Relaxed surfaces of ScZr11N16 (P-4)

Miller indices refer to the conventional cell with roughly a = 6.8 Å, c = 6.8 Å. A slab's termination, or an adsorbate's site, needn't be the most stable one. Unless it was free, the lattice is the bulk crystal's, which may come from another functional.

A (001) slab (32 N, 2 Sc and 22 Zr atoms), relaxed in r2SCAN with the first 25 atoms held:
56
Lattice="6.7667 0 0 0 6.7667 0 0 0 28.1442" pbc="T T F"
N 3.821 1.25 11.296
N 2.946 5.517 11.296
Zr 1.68 0.843 11.755
Zr 5.087 5.924 11.755
N 6.315 1.259 12.141
N 0.452 5.507 12.141
Zr 0 3.383 12.552
N 2.133 2.936 12.966
N 4.634 3.831 12.966
Zr 4.26 1.678 13.433
Zr 2.506 5.089 13.433
N 2.141 0.448 13.883
N 4.626 6.318 13.883
Sc 0 0 14.261
N 6.318 2.141 14.64
N 0.448 4.626 14.64
Zr 1.678 2.506 15.09
Zr 5.089 4.26 15.09
N 3.831 2.133 15.557
N 2.936 4.634 15.557
Zr 3.383 0 15.97
N 1.259 0.452 16.382
N 5.507 6.315 16.382
Zr 5.924 1.68 16.767
Zr 0.843 5.087 16.767
Sc 0 0 7.829
N 6.512 2.061 7.954
N 0.255 4.706 7.954
Zr 1.723 2.86 8.341
Zr 5.043 3.906 8.341
N 3.736 2.055 8.646
N 3.031 4.712 8.646
Zr 3.383 0 9.326
N 1.289 0.384 9.506
N 5.478 6.383 9.506
Zr 5.964 1.672 10.023
Zr 0.803 5.095 10.023
N 1.292 2.969 10.383
N 5.475 3.798 10.383
Zr 3.383 3.383 10.958
N 1.23 2.967 17.185
N 5.537 3.8 17.185
Zr 3.383 3.383 17.528
N 3.779 1.276 18.056
N 2.988 5.491 18.056
Zr 1.597 0.744 18.652
Zr 5.17 6.023 18.652
N 6.263 1.307 18.958
N 0.504 5.459 18.958
Zr 0 3.383 19.129
N 2.072 2.87 19.718
N 4.695 3.897 19.718
Zr 4.047 1.842 20.035
Zr 2.72 4.925 20.035
N 2.705 0.24 20.557
N 4.062 6.527 20.557

A (001) slab (32 N, 2 Sc and 22 Zr atoms), relaxed in r2SCAN with the first 28 atoms held:
56
Lattice="6.7667 0 0 0 6.7667 0 0 0 28.1442" pbc="T T F"
Sc 0 0 6.579
N 6.512 2.061 6.704
N 0.255 4.706 6.704
Zr 1.723 2.86 7.091
Zr 5.043 3.906 7.091
N 3.736 2.055 7.396
N 3.031 4.712 7.396
Zr 3.383 0 8.076
N 1.289 0.384 8.256
N 5.478 6.383 8.256
Zr 5.964 1.672 8.773
Zr 0.803 5.095 8.773
N 1.292 2.969 9.133
N 5.475 3.798 9.133
Zr 3.383 3.383 9.708
N 3.821 1.25 10.046
N 2.946 5.517 10.046
Zr 1.68 0.843 10.505
Zr 5.087 5.924 10.505
N 6.315 1.259 10.891
N 0.452 5.507 10.891
Zr 0 3.383 11.302
N 2.133 2.936 11.716
N 4.634 3.831 11.716
Zr 4.26 1.678 12.183
Zr 2.506 5.089 12.183
N 2.141 0.448 12.633
N 4.626 6.318 12.633
Sc 0 0 12.975
N 6.321 2.129 13.35
N 0.446 4.638 13.35
Zr 1.677 2.49 13.846
Zr 5.09 4.276 13.846
N 3.819 2.113 14.29
N 2.947 4.654 14.29
Zr 3.383 0 14.84
N 1.259 0.48 15.196
N 5.508 6.286 15.196
Zr 5.971 1.645 15.472
Zr 0.796 5.121 15.472
N 1.224 3.005 15.91
N 5.542 3.762 15.91
Zr 3.383 3.383 16.268
N 3.757 1.273 16.82
N 3.009 5.493 16.82
Zr 1.581 0.728 17.458
Zr 5.186 6.039 17.458
N 6.254 1.306 17.716
N 0.513 5.461 17.716
Zr 0 3.383 17.843
N 2.066 2.87 18.464
N 4.7 3.896 18.464
Zr 4.044 1.849 18.787
Zr 2.722 4.918 18.787
N 2.705 0.236 19.33
N 4.061 6.531 19.33

A (001) slab (32 N, 2 Sc and 22 Zr atoms), relaxed in r2SCAN with the first 28 atoms held:
56
Lattice="6.7667 0 0 0 6.7667 0 0 0 28.1442" pbc="T T F"
N 2.705 0.24 6.337
N 4.062 6.527 6.337
Zr 4.047 1.842 6.859
Zr 2.72 4.925 6.859
N 2.072 2.87 7.176
N 4.695 3.897 7.176
Zr 0 3.383 7.765
N 6.263 1.307 7.936
N 0.504 5.459 7.936
Zr 1.597 0.744 8.242
Zr 5.17 6.023 8.242
N 3.779 1.276 8.838
N 2.988 5.491 8.838
Zr 3.383 3.383 9.366
N 1.23 2.967 9.709
N 5.537 3.8 9.709
Zr 5.924 1.68 10.127
Zr 0.843 5.087 10.127
N 1.259 0.452 10.512
N 5.507 6.315 10.512
Zr 3.383 0 10.924
N 3.831 2.133 11.338
N 2.936 4.634 11.338
Zr 1.678 2.506 11.804
Zr 5.089 4.26 11.804
N 6.318 2.141 12.254
N 0.448 4.626 12.254
Sc 0 0 12.633
N 2.136 0.423 13.052
N 4.631 6.344 13.052
Zr 4.245 1.698 13.451
Zr 2.522 5.069 13.451
N 2.121 2.935 13.962
N 4.645 3.832 13.962
Zr 0 3.383 14.235
N 6.385 1.291 14.791
N 0.382 5.476 14.791
Zr 1.716 0.781 15.128
Zr 5.051 5.986 15.128
N 3.803 1.277 15.626
N 2.963 5.49 15.626
Zr 3.383 3.383 15.995
N 1.337 3.004 16.645
N 5.43 3.763 16.645
Zr 6.08 1.699 16.876
Zr 0.687 5.068 16.876
N 1.285 0.309 17.343
N 5.482 6.457 17.343
Zr 3.383 0 17.678
N 3.647 1.998 18.477
N 3.12 4.769 18.477
Zr 1.727 2.958 18.701
Zr 5.039 3.809 18.701
N 6.562 2.046 18.999
N 0.204 4.72 18.999
Sc 0 0 19.074

A (001) slab with F added as an adsorbate (1 F, 32 N, 2 Sc and 22 Zr atoms), relaxed in r2SCAN with the first 28 atoms held:
57
Lattice="6.7667 0 0 0 6.7667 0 0 0 28.1442" pbc="T T F"
N 2.705 0.24 6.337
N 4.062 6.527 6.337
Zr 4.047 1.842 6.859
Zr 2.72 4.925 6.859
N 2.072 2.87 7.176
N 4.695 3.897 7.176
Zr 0 3.383 7.765
N 6.263 1.307 7.936
N 0.504 5.459 7.936
Zr 1.597 0.744 8.242
Zr 5.17 6.023 8.242
N 3.779 1.276 8.838
N 2.988 5.491 8.838
Zr 3.383 3.383 9.366
N 1.23 2.967 9.709
N 5.537 3.8 9.709
Zr 5.924 1.68 10.127
Zr 0.843 5.087 10.127
N 1.259 0.452 10.512
N 5.507 6.315 10.512
Zr 3.383 0 10.924
N 3.831 2.133 11.338
N 2.936 4.634 11.338
Zr 1.678 2.506 11.804
Zr 5.089 4.26 11.804
N 6.318 2.141 12.254
N 0.448 4.626 12.254
Sc 0 0 12.633
N 2.126 0.437 13.038
N 4.611 6.328 13.008
Zr 4.24 1.685 13.481
Zr 2.508 5.083 13.455
N 2.131 2.937 13.927
N 4.658 3.826 13.951
Zr 0.016 3.364 14.285
N 6.327 1.225 14.734
N 0.398 5.445 14.8
Zr 5.068 5.939 15.106
Zr 1.687 0.771 15.169
N 3.781 1.267 15.638
N 2.958 5.513 15.566
Zr 3.311 3.404 16.005
N 1.192 2.884 16.476
N 5.356 3.718 16.66
Zr 5.964 1.642 16.828
Zr 0.703 5.044 16.977
N 5.447 6.375 17.26
N 1.292 0.332 17.375
Zr 3.341 6.643 17.693
N 2.865 4.5 18.074
N 3.62 1.902 18.482
Zr 1.634 2.69 18.547
Zr 4.919 3.749 18.699
N 6.419 1.941 18.934
N 0.155 4.615 18.965
Sc 6.323 6.616 19.18
F 4.511 5.87 19.784

A (001) slab (32 N, 2 Sc and 22 Zr atoms), relaxed in r2SCAN with the first 28 atoms held:
56
Lattice="6.7667 0 0 0 6.7667 0 0 0 28.1442" pbc="T T F"
N 2.705 0.24 6.337
N 4.062 6.527 6.337
Zr 4.047 1.842 6.859
Zr 2.72 4.925 6.859
N 2.072 2.87 7.176
N 4.695 3.897 7.176
Zr 0 3.383 7.765
N 6.263 1.307 7.936
N 0.504 5.459 7.936
Zr 1.597 0.744 8.242
Zr 5.17 6.023 8.242
N 3.779 1.276 8.838
N 2.988 5.491 8.838
Zr 3.383 3.383 9.366
N 1.23 2.967 9.709
N 5.537 3.8 9.709
Zr 5.924 1.68 10.127
Zr 0.843 5.087 10.127
N 1.259 0.452 10.512
N 5.507 6.315 10.512
Zr 3.383 0 10.924
N 3.831 2.133 11.338
N 2.936 4.634 11.338
Zr 1.678 2.506 11.804
Zr 5.089 4.26 11.804
N 6.318 2.141 12.254
N 0.448 4.626 12.254
Sc 0 0 12.633
N 4.616 6.339 13.041
N 2.121 0.417 13.071
Zr 2.515 5.065 13.438
Zr 4.225 1.697 13.467
N 2.132 2.932 13.943
N 4.657 3.823 13.981
Zr 0.015 3.353 14.226
N 6.369 1.231 14.744
N 0.352 5.405 14.856
Zr 5.037 5.961 15.104
Zr 1.718 0.742 15.174
N 2.951 5.482 15.59
N 3.784 1.281 15.678
Zr 3.334 3.417 16.004
N 1.284 2.888 16.587
N 5.371 3.658 16.749
Zr 6.047 1.629 16.799
Zr 0.614 4.968 16.951
N 5.403 6.415 17.323
N 1.218 0.232 17.364
Zr 3.299 6.65 17.736
N 2.991 4.518 18.298
Zr 1.693 2.765 18.69
Zr 5.025 3.615 18.793
N 3.455 1.68 18.853
N 6.444 1.987 18.957
N 0.048 4.677 19.086
Sc 6.542 6.706 19.079
